Relaxed point defects in N2Sr2F2KClCa2 (R3m)

Each is one defect in a periodic cell, named by the atoms that it adds and removes. Nearby atoms may have rearranged, and its site needn't be the most stable one. Unless it was free, the lattice is the bulk crystal's, which may come from another functional.

Sr in place of one N atom (Ca14Cl7F14K7N13Sr15, charge +1), relaxed in r2SCAN:
70
Lattice="-7.417 -6.4233 0 1.8542 -9.6349 0 0 -2.1411 15.8772" pbc="T T T"
N -3.689 -12.915 0.02
N -1.849 -9.701 0.009
N -3.709 -6.481 0.027
Sr -1.828 -11.85 1.403
Sr -5.565 -11.835 1.369
Sr -3.713 -8.642 1.376
Sr 0.012 -8.624 1.382
Sr -5.566 -5.406 1.411
Sr -1.851 -5.428 1.397
Sr 0.006 -2.2 1.362
F -5.586 -13.961 3.048
F -3.732 -10.783 3.033
F 0.028 -10.796 3.041
F -5.553 -7.568 3.038
F -1.836 -7.594 3.034
F 0.032 -4.349 3.05
F -3.656 -4.343 3.064
K -5.557 -16.108 4.593
K -3.687 -12.955 4.58
K -1.859 -9.769 4.566
K -5.548 -9.668 4.63
K -3.644 -6.517 4.572
K -0.029 -6.502 4.616
K -1.803 -3.285 4.629
Cl -5.537 -11.872 6.643
Cl -3.596 -15.159 6.685
Cl -1.844 -11.91 6.749
Cl -0.084 -8.696 6.707
Cl -3.599 -8.638 6.738
Cl -1.87 -5.416 6.795
Cl 0.011 -2.149 6.777
Sr -5.52 -14.491 8.684
Ca -3.359 -10.587 8.714
Ca -5.342 -7.736 8.712
Ca -0.364 -4.091 8.734
Ca -1.937 -14.024 8.82
Ca -0.14 -10.859 8.758
Ca -1.783 -7.461 8.838
Ca -5.597 -11.862 9.281
N -3.728 -12.894 10.006
N -5.58 -9.716 9.996
N -1.763 -9.639 9.984
N -3.725 -6.508 10.003
N -1.951 -3.202 10.021
N -0.024 -6.393 10.17
Sr -3.627 -14.989 11.501
Sr -1.895 -11.791 11.465
Sr -3.711 -8.617 11.458
Sr -1.901 -5.369 11.503
Sr -0.01 -2.235 11.475
Sr -0.117 -8.52 11.566
Sr -5.616 -11.887 11.972
F -1.904 -13.898 13.082
F -0.072 -10.778 13.067
F -3.651 -10.664 13.101
F -5.482 -7.538 13.062
F -1.964 -7.497 13.103
F -0.122 -4.198 13.084
F -5.435 -13.984 13.206
Ca -5.546 -16.102 14.675
Ca -3.66 -12.959 14.724
Ca 0.011 -12.887 14.69
Ca -1.867 -9.726 14.707
Ca -5.544 -9.631 14.709
Ca -3.705 -6.513 14.708
Ca -0.051 -6.505 14.721
N -5.564 -11.825 15.782
N -0.004 -8.628 15.845
N -1.857 -5.416 15.867
N 0.009 -2.183 15.867

Sr in place of one N atom (Ca14Cl7F14K7N13Sr15, charge +3), loosely relaxed in r2SCAN:
70
Lattice="-7.417 -6.4233 0 1.8542 -9.6349 0 0 -2.1411 15.8772" pbc="T T T"
N -5.459 -9.762 0.014
N -1.923 -3.232 0.036
N -1.714 -9.642 0.106
N -3.694 -6.5 0.084
N 0.084 -6.48 0.057
Sr -1.812 -5.403 1.437
Sr 0.053 -2.321 1.411
Sr -1.816 -11.825 1.488
Sr -3.666 -8.614 1.519
Sr -5.41 -5.414 1.54
Sr -0.031 -8.572 1.567
Sr -5.493 -11.896 1.807
F 0.034 -10.777 3.009
F -5.553 -7.584 3.013
F -3.68 -4.335 3.046
F -5.508 -13.991 3.115
F -3.685 -10.779 3.107
F -1.82 -7.545 3.061
F 0.045 -4.339 3.058
K -5.551 -16.148 4.714
K -3.706 -6.493 4.725
K -1.837 -3.256 4.721
K -3.648 -12.934 4.81
K -5.554 -9.652 4.778
K -1.835 -9.707 4.751
K -0.021 -6.49 4.793
Cl -3.722 -15.077 6.794
Cl -5.551 -11.834 6.768
Cl -1.84 -11.824 6.797
Cl -3.699 -8.614 6.784
Cl 0.013 -8.64 6.785
Cl -1.892 -5.397 6.773
Cl -0.013 -2.189 6.793
Ca -5.579 -13.983 8.736
Ca -1.879 -13.96 8.732
Ca -3.721 -10.75 8.74
Ca -0.02 -10.76 8.743
Ca -1.878 -7.555 8.726
Ca -0.021 -4.34 8.7
Ca -5.581 -7.554 8.75
N -0.036 -6.472 9.899
N -1.877 -3.266 9.938
N -5.578 -16.116 10.028
N -3.737 -12.909 9.985
N -5.584 -9.675 9.961
N -1.886 -9.694 9.957
N -3.753 -6.469 9.976
Sr -5.617 -11.838 11.246
Sr -3.698 -15.028 11.299
Sr -1.862 -11.815 11.296
Sr -3.718 -8.614 11.31
Sr -0.04 -8.599 11.276
Sr -1.882 -5.397 11.251
Sr -0.03 -2.253 11.281
F -6.189 -13.591 12.938
F -1.837 -13.88 13.226
F -0.098 -10.937 13.242
F -1.999 -7.481 13.238
F -0.303 -4.299 13.169
F -3.476 -10.751 13.288
F -5.427 -7.862 13.259
Ca -0.452 -6.233 14.443
Sr -5.502 -16.719 14.543
Ca -0.134 -13.004 14.615
Ca -5.212 -9.867 14.621
Ca -3.257 -12.657 14.651
Ca -1.734 -9.629 14.685
Ca -3.785 -6.538 14.673
Ca -5.583 -13.973 14.975
N -3.776 -15.093 15.874

Sr in place of one N atom (Ca14Cl7F14K7N13Sr15, charge +5), relaxed in r2SCAN:
70
Lattice="-7.417 -6.4233 0 1.8542 -9.6349 0 0 -2.1411 15.8772" pbc="T T T"
N -1.892 -9.682 0.083
N -0.259 -6.391 0.141
N -1.911 -3.125 0.116
N -5.618 -9.871 0.174
Sr -3.802 -8.655 1.527
Sr -0.192 -8.475 1.55
Sr -1.938 -5.33 1.545
Sr -5.615 -11.902 1.559
Sr -1.815 -11.727 1.58
Sr 0.014 -2.313 1.604
Sr -5.446 -5.297 1.689
F -5.588 -14.052 3.009
F -3.763 -10.783 3.031
F 0.01 -10.694 2.984
F -5.615 -7.489 3.007
F -1.957 -7.49 3.011
F -0.082 -4.34 3.039
F -3.753 -4.254 3.074
K -5.6 -16.108 4.748
K -1.893 -9.651 4.737
K -0.022 -6.469 4.747
K -3.763 -12.854 4.791
K -5.6 -9.663 4.755
K -3.74 -6.442 4.782
K -1.873 -3.204 4.768
Cl -3.749 -15.016 6.783
Cl -5.609 -11.783 6.794
Cl -1.872 -11.77 6.786
Cl -3.74 -8.59 6.778
Cl -0.023 -8.6 6.782
Cl -1.862 -5.358 6.763
Cl -0.02 -2.159 6.814
Ca -5.581 -13.933 8.674
Ca -1.867 -13.929 8.652
Ca -3.728 -10.715 8.677
Ca -0.018 -10.717 8.722
Ca -5.582 -7.51 8.702
Ca -1.867 -7.499 8.654
Ca -0.027 -4.301 8.71
N -3.725 -12.834 9.894
N -3.71 -6.418 9.859
N -0.034 -6.423 9.932
N -5.596 -16.041 10.009
N -5.577 -9.622 10.004
N -1.84 -9.647 9.955
N -1.868 -3.241 9.983
Sr -3.677 -14.987 11.217
Sr -5.563 -11.816 11.218
Sr -1.925 -11.805 11.245
Sr -3.69 -8.53 11.234
Sr -0.049 -8.49 11.261
Sr -1.931 -5.392 11.253
Sr -0.072 -2.156 11.274
F -4.886 -7.098 12.863
F -5.842 -13.451 13.207
F -3.447 -11.156 13.229
F -1.817 -13.963 13.295
F -1.778 -7.457 13.298
F 0.671 -10.832 13.648
F 0.155 -3.796 13.69
Ca -6.068 -15.234 14.537
Ca -5.135 -10.533 14.51
Sr -6.204 -7.902 14.539
Ca -0.226 -12.909 14.612
Ca -3.543 -6.401 14.63
Ca -3.57 -13.111 14.735
Ca -1.998 -9.635 14.736
Ca -0.199 -6.274 14.754
N -3.991 -15.334 15.718
N -4.102 -8.705 15.723

Sr in place of one N atom (Ca14Cl7F14K7N13Sr15, charge +2, atomic moments summing to 0.3 μB), relaxed in r2SCAN:
70
Lattice="-7.417 -6.4233 0 1.8542 -9.6349 0 0 -2.1411 15.8772" pbc="T T T"
N 0.071 -6.43 0.005
N -3.807 -12.933 0.093
N -1.72 -9.614 0.123
N -3.714 -6.486 0.106
N -1.983 -3.196 0.143
Sr 0.04 -2.315 1.447
Sr -1.858 -11.795 1.538
Sr -3.686 -8.619 1.492
Sr -1.847 -5.395 1.459
Sr -0.042 -8.544 1.566
Sr -5.426 -5.407 1.57
Sr -5.508 -11.885 1.689
F -5.547 -7.601 3.047
F -5.536 -13.971 3.122
F -3.72 -10.751 3.117
F 0.024 -10.749 3.055
F -1.826 -7.54 3.074
F -3.681 -4.345 3.094
F 0.026 -4.342 3.078
K -5.538 -16.143 4.704
K -1.842 -9.706 4.734
K -3.688 -6.511 4.721
K -1.833 -3.256 4.716
K -3.664 -12.925 4.776
K -5.552 -9.676 4.759
K 0.002 -6.486 4.771
Cl -3.689 -15.085 6.767
Cl -5.532 -11.837 6.757
Cl -1.828 -11.836 6.78
Cl 0.022 -8.66 6.756
Cl -3.689 -8.638 6.776
Cl -1.862 -5.408 6.752
Cl 0.008 -2.205 6.778
Ca -5.547 -13.997 8.699
Ca -1.821 -13.993 8.73
Ca 0.014 -10.79 8.746
Ca -1.842 -7.574 8.726
Ca 0.011 -4.364 8.706
Ca -3.687 -10.776 8.75
Ca -5.543 -7.59 8.75
N 0.014 -6.5 9.838
N -3.689 -12.931 9.932
N -1.839 -3.297 9.943
N -5.541 -16.142 9.963
N -5.556 -9.711 9.972
N -1.848 -9.725 9.969
N -3.684 -6.505 9.962
Sr -5.568 -11.902 11.245
Sr -3.674 -15.049 11.267
Sr -1.832 -11.863 11.311
Sr -3.687 -8.632 11.328
Sr 0.028 -8.628 11.258
Sr -1.811 -5.439 11.285
Sr 0.009 -2.257 11.293
F 0.744 -6.936 12.902
F -1.671 -13.863 13.239
F -0.091 -10.933 13.245
F -0.31 -4.228 13.238
F -3.444 -10.725 13.294
F -5.462 -7.966 13.252
F -2.131 -7.433 13.274
Ca -0.562 -6.216 14.537
Sr -5.505 -16.66 14.564
Ca -3.228 -12.689 14.628
Ca -5.243 -9.887 14.621
Ca -0.11 -12.965 14.687
Ca -1.753 -9.606 14.683
Ca -3.863 -6.504 14.693
Ca -5.6 -13.92 14.766
N -5.479 -11.914 15.87

Sr in place of one N atom (Ca14Cl7F14K7N13Sr15, charge +4, atomic moments summing to 0.3 μB), relaxed in r2SCAN:
70
Lattice="-7.417 -6.4233 0 1.8542 -9.6349 0 0 -2.1411 15.8772" pbc="T T T"
N -1.904 -9.675 0.079
N -0.25 -6.387 0.132
N -1.92 -3.139 0.115
N -5.611 -9.859 0.171
Sr -5.62 -11.888 1.55
Sr -3.797 -8.649 1.528
Sr -0.16 -8.503 1.518
Sr -1.944 -5.331 1.532
Sr -1.829 -11.737 1.561
Sr 0.002 -2.277 1.574
Sr -5.47 -5.32 1.685
F -5.584 -14.012 3.036
F -3.764 -10.782 3.032
F -0.027 -10.717 3.016
F -5.596 -7.505 3.035
F -1.939 -7.494 3.008
F -0.086 -4.331 3.036
F -3.764 -4.265 3.077
K -5.608 -16.107 4.74
K -5.602 -9.663 4.749
K -1.898 -9.649 4.732
K -0.026 -6.461 4.742
K -3.763 -12.851 4.793
K -3.734 -6.453 4.777
K -1.882 -3.21 4.765
Cl -3.751 -15.01 6.771
Cl -5.609 -11.783 6.79
Cl -1.878 -11.769 6.779
Cl -3.74 -8.595 6.771
Cl -0.027 -8.599 6.768
Cl -1.862 -5.358 6.76
Cl -0.027 -2.16 6.795
Ca -5.588 -13.936 8.695
Ca -1.863 -13.925 8.667
Ca -3.729 -10.701 8.704
Ca -0.017 -10.71 8.736
Ca -5.59 -7.512 8.708
Ca -1.867 -7.503 8.668
Ca -0.026 -4.289 8.724
N -3.724 -12.838 9.894
N -3.711 -6.422 9.862
N -0.038 -6.424 9.931
N -5.582 -16.051 9.997
N -5.577 -9.625 10.001
N -1.843 -9.647 9.959
N -1.867 -3.24 9.984
Sr -3.677 -14.992 11.216
Sr -5.567 -11.824 11.216
Sr -1.926 -11.811 11.243
Sr -3.696 -8.537 11.238
Sr -0.036 -8.509 11.25
Sr -1.929 -5.396 11.248
Sr -0.062 -2.162 11.271
F -4.935 -7.119 12.879
F -5.841 -13.456 13.209
F -3.453 -11.153 13.229
F -1.792 -13.951 13.311
F -1.785 -7.438 13.307
F 0.682 -10.811 13.623
F 0.158 -3.834 13.649
Ca -6.044 -15.232 14.537
Ca -5.14 -10.523 14.504
Ca -0.199 -12.895 14.647
Sr -6.225 -7.916 14.603
Ca -3.56 -6.399 14.622
Ca -3.557 -13.1 14.723
Ca -1.986 -9.626 14.72
Ca -0.197 -6.274 14.751
N -3.964 -15.313 15.738
N -4.072 -8.705 15.729

Sr in place of one K atom (Ca14Cl7F14K6N14Sr15, charge +1), loosely relaxed in r2SCAN:
70
Lattice="-7.417 -6.4233 0 1.8542 -9.6349 0 0 -2.1411 15.8772" pbc="T T T"
Sr -1.888 -11.804 1.325
Sr -5.568 -11.738 1.325
Sr -3.677 -8.582 1.33
Sr -0.006 -8.563 1.338
Sr -5.554 -5.362 1.335
Sr -1.858 -5.358 1.346
Sr -0.003 -2.15 1.335
F -3.706 -10.708 3.029
F -1.848 -7.51 3.048
F -3.722 -4.281 3.048
F 0.01 -4.271 3.048
F -5.562 -14.143 3.291
F 0.203 -10.597 3.296
F -5.754 -7.377 3.301
K -3.676 -12.794 4.636
K -5.528 -9.693 4.635
K -1.911 -9.638 4.637
K -3.636 -6.423 4.636
K -0.033 -6.372 4.631
K -1.885 -3.269 4.634
Sr -5.563 -16.055 4.772
Cl -3.712 -14.992 6.691
Cl 0.008 -8.569 6.695
Cl 0.005 -2.14 6.695
Cl -5.568 -11.794 6.76
Cl -1.834 -11.774 6.755
Cl -3.723 -8.55 6.762
Cl -1.85 -5.351 6.78
Ca -5.551 -13.909 8.809
Ca -1.843 -13.912 8.801
Ca -3.699 -10.713 8.792
Ca -0.007 -10.714 8.808
Ca -5.559 -7.49 8.818
Ca -1.861 -7.486 8.803
Ca -0.001 -4.295 8.812
N -5.574 -16.056 9.989
N -3.704 -12.851 10.001
N -5.558 -9.635 9.989
N -1.85 -9.629 9.995
N -3.703 -6.423 10.002
N 0.005 -6.428 9.996
N -1.862 -3.213 10.003
Sr -3.71 -14.997 11.387
Sr -5.562 -11.773 11.397
Sr -1.858 -11.769 11.4
Sr -3.708 -8.572 11.4
Sr -0.001 -8.561 11.398
Sr -1.845 -5.356 11.401
Sr 0.004 -2.147 11.388
F -5.555 -13.906 13.091
F -1.862 -13.92 13.089
F -3.707 -10.715 13.095
F 0.004 -10.705 13.088
F -5.562 -7.492 13.091
F -1.855 -7.494 13.105
F -0.002 -4.283 13.093
Ca -5.564 -16.061 14.63
Ca -3.71 -12.856 14.616
Ca -0.002 -12.848 14.63
Ca -5.567 -9.634 14.633
Ca -1.842 -9.636 14.62
Ca -3.709 -6.434 14.622
Ca -0.007 -6.423 14.621
N -5.561 -11.774 15.848
N -3.708 -8.574 15.847
N -1.858 -5.349 15.85
N -3.712 -14.992 15.852
N -1.856 -11.779 15.851
N 0.005 -8.565 15.851
N -0.003 -2.14 15.854

Ca in place of one F atom (Ca15Cl7F13K7N14Sr14, charge +1), loosely relaxed in r2SCAN:
70
Lattice="-7.417 -6.4233 0 1.8542 -9.6349 0 0 -2.1411 15.8772" pbc="T T T"
N -1.772 -9.542 0.043
N -7.385 -6.543 0.039
N -3.714 -6.421 0.026
N -1.985 -3.185 0.032
Sr -1.901 -11.75 1.4
Sr -3.691 -8.551 1.406
Sr 0.043 -8.537 1.396
Sr -5.568 -5.383 1.41
Sr -1.887 -5.334 1.414
Sr -0.003 -2.192 1.403
Sr -5.564 -11.773 1.692
F -0.004 -10.706 3.02
F -5.563 -7.51 3.035
F -1.84 -7.49 3.029
F -3.728 -4.271 3.034
F -5.555 -13.907 3.091
F -3.721 -10.702 3.09
F 0.003 -4.29 3.093
K -5.567 -16.078 4.642
K -1.843 -9.63 4.642
K -3.702 -6.425 4.632
K -1.869 -3.2 4.647
K -3.678 -12.868 4.697
K -5.56 -9.595 4.698
K -0.032 -6.44 4.695
Cl -3.7 -15.016 6.707
Cl -5.555 -11.765 6.705
Cl -1.855 -11.761 6.72
Cl -3.693 -8.553 6.715
Cl -0.005 -8.575 6.717
Cl -1.874 -5.348 6.714
Cl -0.008 -2.141 6.727
Ca -5.557 -13.915 8.671
Ca -1.854 -13.915 8.705
Ca -3.697 -10.691 8.721
Ca -0.003 -10.706 8.706
Ca -5.55 -7.498 8.726
Ca -1.866 -7.497 8.719
Ca -0.002 -4.283 8.702
N -5.563 -16.056 9.894
N -3.708 -12.839 9.892
N -5.559 -9.633 9.931
N -1.854 -9.632 9.943
N -3.7 -6.426 9.941
N -0.004 -6.427 9.885
N -1.854 -3.213 9.896
Sr -3.722 -14.958 11.246
Sr -5.584 -11.807 11.246
Sr -1.835 -11.773 11.278
Sr -3.709 -8.563 11.319
Sr 0.036 -8.557 11.256
Sr -1.865 -5.337 11.283
Sr -0.006 -2.16 11.275
F -1.699 -13.737 13.135
F 0.074 -10.93 13.139
F -0.229 -4.226 13.137
F -3.443 -10.579 13.17
F -5.587 -7.795 13.166
F -2.095 -7.321 13.172
Ca -5.516 -16.598 14.499
Ca -3.269 -12.544 14.505
Ca -0.478 -6.181 14.506
Ca -0.005 -12.845 14.654
Ca -5.484 -9.733 14.656
Ca -1.809 -9.518 14.657
Ca -3.829 -6.438 14.65
Ca -5.564 -13.925 14.842
N -3.806 -14.989 15.861
N -5.522 -11.859 15.85
N 0.04 -8.474 15.86

Ca in place of one F atom (Ca15Cl7F13K7N14Sr14, charge +3), loosely relaxed in r2SCAN:
70
Lattice="-7.417 -6.4233 0 1.8542 -9.6349 0 0 -2.1411 15.8772" pbc="T T T"
N -3.711 -6.426 0.01
N -1.994 -3.174 0.048
N -1.755 -9.541 0.059
N -7.382 -6.554 0.052
Sr -1.892 -11.753 1.419
Sr -3.682 -8.542 1.403
Sr 0.04 -8.55 1.419
Sr -5.558 -5.386 1.408
Sr -1.894 -5.337 1.406
Sr -0.01 -2.172 1.419
Sr -5.563 -11.783 1.503
F -5.541 -13.872 3.004
F -3.758 -10.711 3
F -0.004 -10.706 2.979
F -5.562 -7.528 2.979
F -1.832 -7.472 2.976
F -3.739 -4.273 2.981
F 0.032 -4.319 2.994
K -5.565 -16.057 4.664
K -3.701 -12.856 4.713
K -5.557 -9.637 4.718
K -1.853 -9.622 4.664
K -3.719 -6.424 4.675
K -0.002 -6.432 4.71
K -1.856 -3.214 4.657
Cl -3.714 -14.997 6.778
Cl -5.554 -11.782 6.794
Cl -1.853 -11.765 6.757
Cl -3.7 -8.559 6.767
Cl 0 -8.563 6.781
Cl -1.867 -5.352 6.754
Cl -0.002 -2.14 6.758
Ca -1.846 -13.899 8.712
Ca -3.688 -10.697 8.727
Ca 0.011 -10.714 8.71
Ca -5.568 -7.507 8.726
Ca -1.864 -7.484 8.723
Ca -0.018 -4.279 8.717
Ca -5.559 -13.923 8.78
N -1.856 -3.205 9.912
N -5.563 -16.056 10.016
N -3.709 -12.84 10.006
N -5.551 -9.646 9.967
N -1.848 -9.609 9.963
N -3.728 -6.424 9.961
N -0.007 -6.429 10.011
Sr -3.637 -15.018 11.291
Sr -1.823 -11.785 11.309
Sr -5.566 -11.707 11.285
Sr -3.707 -8.559 11.345
Sr -0.066 -8.61 11.3
Sr -1.864 -5.315 11.313
Sr -0.026 -2.163 11.312
F -1.744 -13.749 13.139
F 0.082 -10.881 13.145
F -0.199 -4.255 13.144
F -3.502 -10.617 13.156
F -5.589 -7.718 13.162
F -2.027 -7.361 13.165
Ca -5.531 -16.621 14.56
Ca -5.569 -13.931 14.558
Ca -3.239 -12.534 14.562
Ca -5.483 -9.728 14.631
Ca -1.816 -9.52 14.627
Ca -3.824 -6.445 14.63
Ca -0.496 -6.158 14.567
Ca -0.004 -12.844 14.66
N -5.522 -11.921 15.648
N -3.85 -14.953 15.653
N 0.091 -8.456 15.659

Ca in place of one F atom (Ca15Cl7F13K7N14Sr14, charge +2, atomic moments summing to 0.3 μB), relaxed in r2SCAN:
70
Lattice="-7.417 -6.4233 0 1.8542 -9.6349 0 0 -2.1411 15.8772" pbc="T T T"
N -1.771 -9.545 0.038
N -7.383 -6.545 0.036
N -3.713 -6.424 0.012
N -1.984 -3.184 0.03
Sr -1.9 -11.753 1.399
Sr -3.689 -8.543 1.405
Sr 0.035 -8.536 1.395
Sr -5.558 -5.378 1.408
Sr -1.888 -5.345 1.405
Sr 0 -2.185 1.4
Sr -5.564 -11.776 1.623
F -5.549 -13.895 3.04
F -3.735 -10.702 3.044
F 0.001 -10.707 2.982
F -5.569 -7.518 3.001
F -1.833 -7.483 3
F -3.728 -4.268 3.004
F 0.011 -4.301 3.041
K -5.569 -16.069 4.641
K -1.844 -9.631 4.638
K -3.711 -6.425 4.637
K -1.861 -3.201 4.644
K -3.686 -12.859 4.691
K -5.567 -9.612 4.694
K -0.018 -6.438 4.69
Cl -3.712 -15.007 6.735
Cl -5.558 -11.779 6.733
Cl -1.847 -11.761 6.735
Cl -3.691 -8.555 6.736
Cl 0.002 -8.572 6.738
Cl -1.873 -5.346 6.726
Cl -0.009 -2.138 6.736
Ca -5.566 -13.916 8.723
Ca -1.853 -13.908 8.711
Ca -3.702 -10.702 8.73
Ca 0.006 -10.701 8.716
Ca -5.564 -7.504 8.732
Ca -1.855 -7.485 8.735
Ca -0.002 -4.284 8.704
N -1.851 -3.213 9.91
N -5.561 -16.052 9.961
N -3.711 -12.847 9.955
N -5.559 -9.643 9.958
N -1.855 -9.625 9.96
N -3.72 -6.423 9.957
N 0.001 -6.414 9.958
Sr -3.691 -14.984 11.287
Sr -5.568 -11.766 11.282
Sr -1.831 -11.777 11.286
Sr -3.711 -8.562 11.328
Sr -0.01 -8.573 11.279
Sr -1.872 -5.333 11.292
Sr -0.01 -2.158 11.287
F -1.741 -13.742 13.142
F 0.088 -10.893 13.142
F -0.207 -4.261 13.141
F -3.494 -10.61 13.177
F -5.587 -7.731 13.177
F -2.034 -7.362 13.181
Ca -5.524 -16.598 14.531
Ca -3.271 -12.546 14.537
Ca -0.47 -6.179 14.541
Ca -5.481 -9.727 14.644
Ca -1.815 -9.515 14.647
Ca -3.822 -6.445 14.643
Ca -5.565 -13.926 14.741
Ca -0.005 -12.845 14.653
N -3.817 -14.989 15.774
N -5.514 -11.871 15.768
N 0.05 -8.468 15.778

Ca in place of one Cl atom (Ca15Cl6F14K7N14Sr14, charge +1), loosely relaxed in r2SCAN:
70
Lattice="-7.417 -6.4233 0 1.8542 -9.6349 0 0 -2.1411 15.8772" pbc="T T T"
N -5.564 -9.641 0.007
Sr -5.556 -11.819 1.347
Sr -1.858 -11.781 1.313
Sr -3.676 -8.556 1.327
Sr -0.019 -8.565 1.343
Sr -5.567 -5.345 1.345
Sr -1.855 -5.35 1.338
Sr -0.034 -2.127 1.331
F -3.598 -10.709 2.942
F -0.09 -4.3 2.944
F -5.582 -13.9 2.977
F 0.018 -10.725 3.039
F -1.87 -7.519 3.045
F -5.583 -7.32 2.998
F -3.69 -4.234 2.998
K -5.556 -9.558 4.179
K -5.586 -15.939 4.607
K -1.815 -9.689 4.645
K -3.705 -6.336 4.577
K -1.848 -3.263 4.624
K -3.727 -12.819 4.692
K 0.02 -6.43 4.724
Cl -3.655 -8.472 6.676
Cl -0.021 -2.037 6.673
Cl -3.705 -14.995 6.812
Cl -1.746 -11.826 6.843
Cl -1.932 -5.392 6.835
Cl -0.022 -8.617 6.859
Ca -5.548 -10.194 7.314
Ca -5.575 -13.932 8.818
Ca -5.549 -7.362 8.824
Ca -1.876 -13.994 8.899
Ca -3.364 -10.926 8.949
Ca 0.049 -10.736 8.881
Ca -1.839 -7.577 8.873
Ca -0.329 -4.488 8.944
N -5.555 -9.788 9.542
N -5.532 -16.102 10.053
N -3.667 -12.918 10.117
N -1.805 -9.707 10.12
N -3.713 -6.494 10.079
N -0.051 -6.494 10.109
N -1.882 -3.274 10.133
Sr -5.56 -11.803 11.35
Sr -3.726 -8.647 11.384
Sr 0.037 -2.206 11.386
Sr -3.723 -15.027 11.512
Sr 0.031 -8.619 11.496
Sr -1.799 -11.855 11.586
Sr -1.909 -5.462 11.572
F -5.562 -13.844 13.044
F 0.151 -10.802 13.027
F -3.82 -10.697 13.02
F -5.564 -7.649 13.005
F -1.953 -7.632 13.022
F 0.114 -4.284 13.014
F -1.866 -13.981 13.075
Ca -5.583 -16.1 14.644
Ca -3.747 -12.86 14.645
Ca 0.011 -12.833 14.642
Ca -5.565 -9.648 14.646
Ca -1.879 -9.595 14.646
Ca -3.705 -6.442 14.637
Ca 0.055 -6.422 14.656
N -3.714 -15.001 15.778
N -1.86 -11.771 15.764
N 1.845 -11.775 15.83
N -3.714 -8.565 15.823
N -0.001 -8.573 15.792
N -1.839 -5.363 15.769

Ca in place of one Cl atom (Ca15Cl6F14K7N14Sr14, charge +3), relaxed in r2SCAN:
70
Lattice="-7.417 -6.4233 0 1.8542 -9.6349 0 0 -2.1411 15.8772" pbc="T T T"
Sr -5.565 -11.779 1.347
Sr -3.696 -8.564 1.349
Sr 0.005 -8.568 1.336
Sr 0 -2.136 1.345
Sr -1.846 -11.774 1.352
Sr -5.559 -5.359 1.353
Sr -1.857 -5.352 1.354
F 0.004 -10.698 3.018
F -5.554 -7.485 3.037
F -1.857 -7.494 3.033
F -3.697 -4.29 3.038
F -5.566 -13.905 3.077
F -3.714 -10.709 3.081
F 0.021 -4.286 3.083
K -3.672 -12.867 4.539
K -5.555 -9.59 4.549
K -0.037 -6.443 4.545
K -5.57 -16.088 4.581
K -1.816 -9.627 4.583
K -3.7 -6.422 4.607
K -1.872 -3.182 4.58
Cl -3.752 -14.966 6.729
Cl -3.697 -8.608 6.735
Cl -1.806 -5.319 6.739
Cl -1.904 -11.76 6.753
Cl 0.044 -8.521 6.757
Cl 0.016 -2.184 6.756
Ca -5.567 -11.787 8.599
Ca -5.542 -14.425 8.808
Ca -1.973 -13.907 8.761
Ca -3.285 -10.444 8.81
Ca -5.503 -7.611 8.769
Ca -1.778 -7.389 8.769
Ca -0.426 -4.032 8.814
Ca -0.003 -10.704 8.854
N -3.861 -12.795 9.785
N -5.526 -9.799 9.791
N 0.122 -6.316 9.793
N -3.708 -6.426 9.971
N -5.529 -16.219 10.062
N -1.734 -9.532 10.068
N -2.01 -3.165 10.058
Sr -3.679 -15.029 11.437
Sr -3.684 -8.518 11.44
Sr -1.901 -5.355 11.435
Sr -5.564 -11.777 11.526
Sr -1.885 -11.755 11.491
Sr 0.036 -8.546 11.489
Sr 0.001 -2.178 11.495
F -1.883 -13.914 12.946
F -5.552 -7.516 12.947
F -1.83 -7.47 12.948
F -5.492 -13.901 12.958
F -3.759 -10.659 12.955
F 0.001 -10.708 12.956
F -0.017 -4.345 12.957
Ca -5.554 -16.057 14.671
Ca -3.714 -12.863 14.674
Ca 0 -12.844 14.662
Ca -5.536 -9.635 14.672
Ca -1.847 -9.635 14.665
Ca -3.705 -6.422 14.672
Ca -0.009 -6.406 14.675
N -3.703 -14.99 15.825
N -5.559 -11.774 15.822
N -1.852 -11.777 15.805
N -7.41 -8.566 15.802
N -3.7 -8.56 15.816
N 0.002 -8.56 15.807
N -1.856 -5.349 15.818

Ca in place of one Cl atom (Ca15Cl6F14K7N14Sr14, charge -1), loosely relaxed in r2SCAN:
70
Lattice="-7.417 -6.4233 0 1.8542 -9.6349 0 0 -2.1411 15.8772" pbc="T T T"
Sr -5.555 -11.826 1.323
Sr -1.835 -11.79 1.286
Sr -3.671 -8.551 1.303
Sr -0.012 -8.564 1.332
Sr -1.854 -5.355 1.308
Sr -5.561 -5.33 1.323
Sr -0.028 -2.124 1.31
F -3.582 -10.773 2.787
F -0.084 -4.33 2.775
F -5.571 -13.93 2.931
F -0.023 -10.696 2.939
F -1.834 -7.494 2.936
F -5.589 -7.299 2.871
F -3.682 -4.258 2.908
K -5.53 -9.564 4.039
K -5.587 -15.992 4.636
K -3.697 -6.385 4.608
K -1.796 -3.271 4.645
K -3.731 -12.823 4.74
K -1.86 -9.688 4.665
K 0.053 -6.428 4.753
Cl -3.702 -15.019 6.875
Cl -1.73 -11.835 6.907
Cl -0.032 -8.623 6.915
Cl -3.608 -8.47 6.852
Cl -1.94 -5.404 6.909
Cl -0.08 -2.009 6.866
Ca -5.569 -10.209 7.281
Ca -5.579 -13.878 8.826
Ca -1.874 -13.983 8.936
Ca 0.029 -10.725 8.922
Ca -1.843 -7.568 8.925
Ca -5.557 -7.38 8.853
Ca -3.415 -10.926 8.96
Ca -0.3 -4.491 8.971
N -5.571 -9.73 9.638
N -5.545 -16.096 10.104
N -3.721 -6.474 10.13
N -3.636 -12.914 10.193
N -1.819 -9.711 10.163
N -0.09 -6.492 10.189
N -1.88 -3.274 10.179
Sr -5.567 -11.804 11.35
Sr -3.747 -8.644 11.387
Sr 0.044 -2.207 11.394
Sr -3.736 -15.014 11.532
Sr 0.034 -8.608 11.517
Sr -1.808 -11.846 11.608
Sr -1.918 -5.447 11.601
F 0.143 -10.791 13.04
F -3.835 -10.694 13.026
F -5.572 -7.646 13.018
F -1.974 -7.631 13.032
F 0.128 -4.27 13.027
F -1.88 -13.973 13.091
F -5.567 -13.836 13.059
Ca -5.574 -16.107 14.622
Ca -3.736 -12.859 14.621
Ca 0.022 -12.826 14.615
Ca -5.561 -9.647 14.629
Ca -1.874 -9.599 14.615
Ca -3.701 -6.45 14.599
Ca 0.068 -6.418 14.635
N -3.705 -15.005 15.726
N -1.849 -11.769 15.718
N 0.003 -8.581 15.736
N -1.835 -5.364 15.707
N -5.554 -11.78 15.846
N -3.71 -8.569 15.78
N -0.003 -2.144 15.793
